Relaxed crystal structures

CuBr (P63/mmc), relaxed in r2SCAN:
{"group": "P6_3/mmc", "cell": {"a": 4.108, "c": 6.092}, "sites": [["Cu", "2b", 0, 0, 0.25], ["Br", "2c", "1/3", "2/3", 0.25]]}

CsCu2Br3 (Cmcm), relaxed in r2SCAN:
{"group": "Cmcm", "cell": {"a": 9.661, "b": 12.617, "c": 5.781}, "sites": [["Cs", "4c", 0, 0.6717, 0.25], ["Cu", "8e", 0.1347, 0, 0], ["Br", "4c", 0, 0.1273, 0.25], ["Br", "8g", 0.2774, 0.8869, 0.25]]}

La2CuBr (Fm-3m), relaxed in r2SCAN:
{"group": "Fm-3m", "cell": {"a": 7.473}, "sites": [["La", "8c", 0.25, 0.25, 0.25], ["Cu", "4a", 0, 0, 0], ["Br", "4b", 0.5, 0.5, 0.5]]}

La2CuBr (R-3m), no spin, relaxed in r2SCAN:
{"group": "R-3m", "cell": {"a": 4.262, "c": 22.449}, "sites": [["Cu", "3a", 0, 0, 0], ["Br", "3b", 0, 0, 0.5], ["La", "6c", 0, 0, 0.2594]]}

La3Cu2Br2 (P-3m1), relaxed in r2SCAN:
{"group": "P-3m1", "cell": {"a": 4.118, "c": 12.939}, "sites": [["La", "1b", 0, 0, 0.5], ["La", "2c", 0, 0, 0.1444], ["Cu", "2d", "1/3", "2/3", -0.001], ["Br", "2d", "1/3", "2/3", 0.3315]]}

La2Cu2Br (P-6m2), no spin, relaxed in r2SCAN:
{"group": "P-6m2", "cell": {"a": 4.231, "c": 8.412}, "sites": [["La", "2g", 0, 0, 0.2167], ["Cu", "1c", "1/3", "2/3", 0], ["Cu", "1e", "2/3", "1/3", 0], ["Br", "1d", "1/3", "2/3", 0.5]]}

LiBr (Fm-3m), no spin, relaxed in r2SCAN:
{"group": "Fm-3m", "cell": {"a": 5.481}, "sites": [["Li", "4a", 0, 0, 0], ["Br", "4b", 0.5, 0.5, 0.5]]}

Y2CuBr (R-3m), relaxed in r2SCAN:
{"group": "R-3m", "cell": {"a": 3.963, "c": 22.355}, "sites": [["Cu", "3a", 0, 0, 0], ["Br", "3b", 0, 0, 0.5], ["Y", "6c", 0, 0, 0.2636]]}

CuBr2 (C2/m), relaxed in r2SCAN:
{"group": "C2/m", "cell": {"a": 7.344, "b": 3.484, "c": 7.471, "beta": 121.14}, "sites": [["Cu", "2a", 0, 0, 0], ["Br", "4i", 0.5105, 0, 0.2297]]}

La3Cu2Br2 (P-6m2), relaxed in r2SCAN:
{"group": "P-6m2", "cell": {"a": 4.195, "c": 12.452}, "sites": [["La", "1f", "2/3", "1/3", 0.5], ["La", "2g", 0, 0, 0.1478], ["Cu", "1c", "1/3", "2/3", 0], ["Cu", "1e", "2/3", "1/3", 0], ["Br", "2h", "1/3", "2/3", 0.3365]]}

CuBr (P42/mnm), no spin, relaxed in r2SCAN:
{"group": "P4_2/mnm", "cell": {"a": 6.724, "c": 4.096}, "sites": [["Cu", "4g", 0.3666, 0.6334, 0], ["Br", "4f", 0.2766, 0.2766, 0]]}

La2CuBr (R-3m), relaxed in r2SCAN:
{"group": "R-3m", "cell": {"a": 4.174, "c": 47.181}, "sites": [["La", "6c", 0, 0, 0.0391], ["La", "6c", 0, 0, 0.1969], ["Cu", "6c", 0, 0, 0.333], ["Br", "6c", 0, 0, 0.4227]]}
